Relaxed surfaces of Ag (Fm-3m)

Miller indices refer to the conventional cell with roughly a = 4.1 Å. A slab's termination, or an adsorbate's site, needn't be the most stable one. Unless it was free, the lattice is the bulk crystal's, which may come from another functional.

A (111) slab (Ag7), relaxed in r2SCAN:
7
Lattice="2.9028 0 0 -1.4514 2.5139 0 0 0 28.6207" pbc="T T F"
Ag 0 0 7.207
Ag 0 1.676 9.571
Ag 1.451 0.838 11.937
Ag 0 0 14.31
Ag 0 1.676 16.684
Ag 1.451 0.838 19.05
Ag 0 0 21.414

A (100) slab (Ag8), relaxed in r2SCAN:
8
Lattice="2.9028 0 0 0 2.9028 0 0 0 28.7681" pbc="T T F"
Ag 0 0 7.229
Ag 1.451 1.451 9.24
Ag 0 0 11.299
Ag 1.451 1.451 13.358
Ag 0 0 15.41
Ag 1.451 1.451 17.469
Ag 0 0 19.529
Ag 1.451 1.451 21.539

A (221) slab (Ag23), relaxed in r2SCAN:
23
Lattice="2.9028 0 0 0 8.7084 0 0 0 29.4523" pbc="T T F"
Ag 0 0.036 7.334
Ag 1.451 2.423 7.922
Ag 0 4.813 8.551
Ag 1.451 7.187 9.208
Ag 0 0.938 9.98
Ag 1.451 3.387 10.624
Ag 0 5.808 11.299
Ag 1.451 8.208 12
Ag 0 1.935 12.672
Ag 1.451 4.361 13.351
Ag 0 6.769 14.052
Ag 1.451 0.484 14.726
Ag 0 2.907 15.401
Ag 1.451 5.315 16.101
Ag 0 7.741 16.78
Ag 1.451 1.468 17.453
Ag 0 3.868 18.154
Ag 1.451 6.289 18.828
Ag 0 0.03 19.472
Ag 1.451 2.489 20.244
Ag 0 4.863 20.902
Ag 1.451 7.253 21.531
Ag 0 0.932 22.118

A (211) slab (Ag19), relaxed in r2SCAN:
19
Lattice="2.9028 0 0 0 7.1103 0 0 0 29.4833" pbc="T T F"
Ag 0 7.096 7.336
Ag 1.451 4.753 8.058
Ag 0 2.412 8.815
Ag 1.451 0.054 9.746
Ag 0 4.748 10.558
Ag 1.451 2.386 11.386
Ag 0 0.003 12.232
Ag 1.451 4.74 13.07
Ag 0 2.37 13.904
Ag 1.451 0 14.742
Ag 0 4.741 15.58
Ag 1.451 2.37 16.413
Ag 0 7.107 17.252
Ag 1.451 4.724 18.097
Ag 0 2.363 18.925
Ag 1.451 7.057 19.737
Ag 0 4.698 20.668
Ag 1.451 2.357 21.425
Ag 0 0.014 22.148

A (221) slab (Ag46), relaxed in r2SCAN:
46
Lattice="2.9028 0 0 0 17.4167 0 0 0 30.1365" pbc="T T F"
Ag 0 0.047 7.34
Ag 1.451 2.435 7.927
Ag 1.451 11.13 8.008
Ag 0 4.818 8.588
Ag 0 13.523 8.555
Ag 1.451 7.212 9.223
Ag 1.451 15.892 9.203
Ag 0 9.585 9.885
Ag 0 0.934 9.983
Ag 1.451 3.374 10.639
Ag 1.451 12.058 10.645
Ag 0 5.807 11.303
Ag 0 14.499 11.29
Ag 1.451 8.222 11.983
Ag 1.451 16.904 11.993
Ag 0 1.923 12.681
Ag 0 10.626 12.671
Ag 1.451 13.057 13.349
Ag 1.451 4.358 13.353
Ag 0 6.775 14.04
Ag 0 15.476 14.046
Ag 1.451 0.477 14.732
Ag 1.451 9.19 14.732
Ag 0 2.905 15.405
Ag 0 11.618 15.405
Ag 1.451 5.32 16.097
Ag 1.451 14.036 16.091
Ag 0 7.737 16.784
Ag 0 16.455 16.787
Ag 1.451 1.469 17.466
Ag 1.451 10.172 17.455
Ag 0 12.608 18.144
Ag 0 3.873 18.153
Ag 1.451 6.288 18.833
Ag 1.451 15.012 18.847
Ag 0 0.037 19.491
Ag 0 8.721 19.498
Ag 1.451 11.161 20.153
Ag 1.451 2.51 20.251
Ag 0 4.883 20.913
Ag 0 13.62 20.934
Ag 1.451 7.277 21.549
Ag 1.451 15.989 21.581
Ag 0 0.965 22.128
Ag 0 9.66 22.21
Ag 1.451 12.048 22.797

A (511) slab (Ag20), relaxed in r2SCAN:
20
Lattice="2.9028 0 0 -1.4514 7.5417 0 0 0 29.4107" pbc="T T F"
Ag 0 0.038 7.328
Ag 0 2.795 8.03
Ag 0 5.558 8.715
Ag 1.451 0.844 9.6
Ag 1.451 3.659 10.346
Ag 1.451 6.42 11.147
Ag 0 1.682 11.945
Ag 0 4.466 12.727
Ag 0 7.26 13.523
Ag 1.451 2.517 14.316
Ag 1.451 5.304 15.095
Ag 0 0.561 15.887
Ag 0 3.355 16.684
Ag 0 6.139 17.466
Ag 1.451 1.401 18.263
Ag 1.451 4.162 19.065
Ag 1.451 6.977 19.81
Ag 0 2.263 20.695
Ag 0 5.026 21.381
Ag 1.451 0.241 22.082

A (331) slab (Ag17), relaxed in r2SCAN:
17
Lattice="2.9028 0 0 1.4514 6.3265 0 0 0 29.4686" pbc="T T F"
Ag 2.903 0.01 7.329
Ag 1.451 2.324 8.136
Ag 2.903 4.606 9.044
Ag 2.903 0.647 10.056
Ag 1.451 2.995 10.964
Ag 2.903 5.316 11.906
Ag 2.903 1.331 12.85
Ag 1.451 3.664 13.796
Ag 2.903 5.994 14.734
Ag 2.903 1.997 15.673
Ag 1.451 4.33 16.619
Ag 1.451 0.344 17.563
Ag 2.903 2.666 18.505
Ag 1.451 5.014 19.413
Ag 1.451 1.054 20.425
Ag 2.903 3.336 21.332
Ag 1.451 5.65 22.14

A (511) slab (Ag40), relaxed in r2SCAN:
40
Lattice="2.9028 0 0 0 15.0833 0 0 0 30.2008" pbc="T T F"
Ag 0 0.049 7.319
Ag 0 2.804 8.043
Ag 1.451 10.333 8.098
Ag 1.451 13.112 8.716
Ag 0 5.559 8.798
Ag 0 8.327 9.487
Ag 1.451 0.837 9.6
Ag 1.451 3.635 10.371
Ag 0 11.189 10.355
Ag 1.451 6.44 11.123
Ag 0 13.954 11.152
Ag 1.451 9.211 11.919
Ag 0 1.671 11.952
Ag 0 4.476 12.734
Ag 1.451 11.994 12.721
Ag 0 7.26 13.509
Ag 1.451 14.794 13.524
Ag 1.451 2.518 14.313
Ag 0 10.049 14.31
Ag 1.451 5.317 15.107
Ag 0 12.839 15.093
Ag 0 0.555 15.888
Ag 1.451 8.107 15.89
Ag 0 3.362 16.677
Ag 1.451 10.896 16.692
Ag 0 6.162 17.48
Ag 1.451 13.68 17.467
Ag 1.451 1.402 18.249
Ag 0 8.945 18.282
Ag 1.451 4.202 19.049
Ag 0 11.715 19.077
Ag 1.451 6.967 19.845
Ag 0 14.521 19.83
Ag 0 2.235 20.601
Ag 1.451 9.829 20.714
Ag 1.451 12.597 21.403
Ag 0 5.044 21.485
Ag 0 7.823 22.103
Ag 1.451 0.269 22.158
Ag 1.451 3.023 22.882

A (311) slab (Ag13), relaxed in r2SCAN:
13
Lattice="2.9028 0 0 -1.4514 4.8137 0 0 0 29.253" pbc="T T F"
Ag 0 0.003 7.308
Ag 0 2.624 8.384
Ag 1.451 0.467 9.685
Ag 1.451 3.069 10.903
Ag 0 0.873 12.148
Ag 0 3.498 13.388
Ag 1.451 1.313 14.627
Ag 1.451 3.942 15.865
Ag 0 1.753 17.105
Ag 0 4.37 18.35
Ag 1.451 2.159 19.568
Ag 0 0.001 20.869
Ag 0 2.622 21.945

A (531) slab (Ag44), relaxed in r2SCAN:
44
Lattice="6.4908 0 0 0 7.6801 0 0 0 29.6658" pbc="T T F"
Ag 0.026 7.667 7.407
Ag 5.851 2.716 7.997
Ag 2.599 6.595 8.002
Ag 1.956 1.659 8.595
Ag 5.177 5.454 8.59
Ag 1.293 4.386 9.221
Ag 4.506 0.549 9.267
Ag 3.854 3.296 9.914
Ag 0.642 7.096 10.03
Ag 6.482 2.191 10.693
Ag 3.251 6.008 10.687
Ag 2.603 1.1 11.376
Ag 5.835 4.918 11.376
Ag 1.947 3.839 12.049
Ag 5.192 7.679 12.07
Ag 4.537 2.746 12.747
Ag 1.3 6.582 12.76
Ag 0.649 1.648 13.45
Ag 3.896 5.487 13.452
Ag 3.248 0.549 14.148
Ag 0.002 4.388 14.144
Ag 2.595 3.292 14.824
Ag 5.843 7.131 14.842
Ag 5.19 2.194 15.517
Ag 1.945 6.035 15.521
Ag 1.299 1.095 16.216
Ag 4.542 4.936 16.213
Ag 0.647 3.841 16.906
Ag 3.901 7.677 16.919
Ag 3.246 2.744 17.596
Ag 0 6.583 17.617
Ag 5.835 1.643 18.29
Ag 2.603 5.505 18.289
Ag 1.956 0.552 18.973
Ag 5.187 4.415 18.979
Ag 1.305 3.327 19.636
Ag 4.584 7.127 19.752
Ag 3.932 2.194 20.399
Ag 0.654 6.037 20.445
Ag 6.482 1.084 21.071
Ag 3.261 4.969 21.076
Ag 2.587 0.027 21.668
Ag 5.839 3.828 21.664
Ag 1.921 2.756 22.259

A (310) slab (Ag24), relaxed in r2SCAN:
24
Lattice="4.1052 0 0 0 6.4908 0 0 0 29.3289" pbc="T T F"
Ag 0 0.048 7.362
Ag 2.053 1.95 7.922
Ag 0 3.873 8.469
Ag 2.053 5.781 9.101
Ag 0 1.316 9.831
Ag 2.053 3.264 10.457
Ag 0 5.203 11.094
Ag 2.053 0.646 11.748
Ag 0 2.595 12.402
Ag 2.053 4.542 13.043
Ag 0 0 13.697
Ag 2.053 1.947 14.346
Ag 0 3.895 14.983
Ag 2.053 5.841 15.632
Ag 0 1.3 16.286
Ag 2.053 3.247 16.927
Ag 0 5.196 17.581
Ag 2.053 0.638 18.235
Ag 0 2.577 18.872
Ag 2.053 4.525 19.498
Ag 0 0.061 20.228
Ag 2.053 1.968 20.86
Ag 0 3.892 21.407
Ag 2.053 5.793 21.967

A (110) slab (Ag11), relaxed in r2SCAN:
11
Lattice="2.9028 0 0 0 4.1052 0 0 0 28.9139" pbc="T T F"
Ag 0 0 7.302
Ag 1.451 2.053 8.617
Ag 0 0 10.124
Ag 1.451 2.053 11.554
Ag 0 0 13.012
Ag 1.451 2.053 14.457
Ag 0 0 15.902
Ag 1.451 2.053 17.36
Ag 0 0 18.79
Ag 1.451 2.053 20.297
Ag 0 0 21.612

A (310) slab (Ag48), relaxed in r2SCAN:
48
Lattice="4.1052 0 0 0 12.9817 0 0 0 29.978" pbc="T T F"
Ag 0 0.066 7.399
Ag 2.053 1.965 7.965
Ag 2.053 8.466 7.977
Ag 0 10.373 8.498
Ag 0 3.883 8.556
Ag 2.053 5.809 9.095
Ag 2.053 12.281 9.137
Ag 0 7.725 9.722
Ag 0 1.316 9.873
Ag 2.053 3.283 10.483
Ag 2.053 9.733 10.456
Ag 0 5.215 11.099
Ag 0 11.688 11.105
Ag 2.053 7.137 11.726
Ag 2.053 0.66 11.777
Ag 0 2.614 12.432
Ag 0 9.065 12.373
Ag 2.053 11.019 13.026
Ag 2.053 4.554 13.067
Ag 0 6.488 13.695
Ag 0 12.979 13.698
Ag 2.053 8.428 14.324
Ag 2.053 1.957 14.371
Ag 0 3.907 15.013
Ag 0 10.373 14.965
Ag 2.053 12.323 15.607
Ag 2.053 5.852 15.654
Ag 0 1.301 16.28
Ag 0 7.792 16.283
Ag 2.053 9.726 16.911
Ag 2.053 3.261 16.952
Ag 0 11.666 17.546
Ag 0 5.215 17.605
Ag 2.053 0.638 18.201
Ag 2.053 7.142 18.252
Ag 0 2.591 18.873
Ag 0 9.065 18.879
Ag 2.053 4.547 19.522
Ag 2.053 10.997 19.495
Ag 0 12.964 20.105
Ag 0 6.555 20.256
Ag 2.053 1.999 20.841
Ag 2.053 8.471 20.883
Ag 0 10.397 21.422
Ag 0 3.906 21.48
Ag 2.053 5.813 22.001
Ag 2.053 12.315 22.013
Ag 0 1.232 22.579

A (531) slab (Ag22), relaxed in r2SCAN:
22
Lattice="5.0278 0 0 -0.838 4.9575 0 0 0 28.9719" pbc="T T F"
Ag 0.008 0.011 7.358
Ag 2.521 1.254 7.939
Ag -0.002 2.542 8.555
Ag 2.489 3.788 9.241
Ag 0.846 0.119 9.994
Ag 3.352 1.412 10.683
Ag 0.835 2.686 11.364
Ag 3.342 3.968 12.049
Ag 1.666 0.281 12.748
Ag 4.186 1.561 13.449
Ag 1.677 2.834 14.143
Ag 4.189 4.106 14.829
Ag 2.518 0.422 15.522
Ag 0.01 1.702 16.224
Ag 2.524 2.972 16.923
Ag 0.003 4.254 17.608
Ag 3.351 0.571 18.289
Ag 0.83 1.864 18.978
Ag 3.376 3.152 19.731
Ag 0.84 4.398 20.417
Ag 4.183 0.729 21.033
Ag 1.668 1.972 21.614
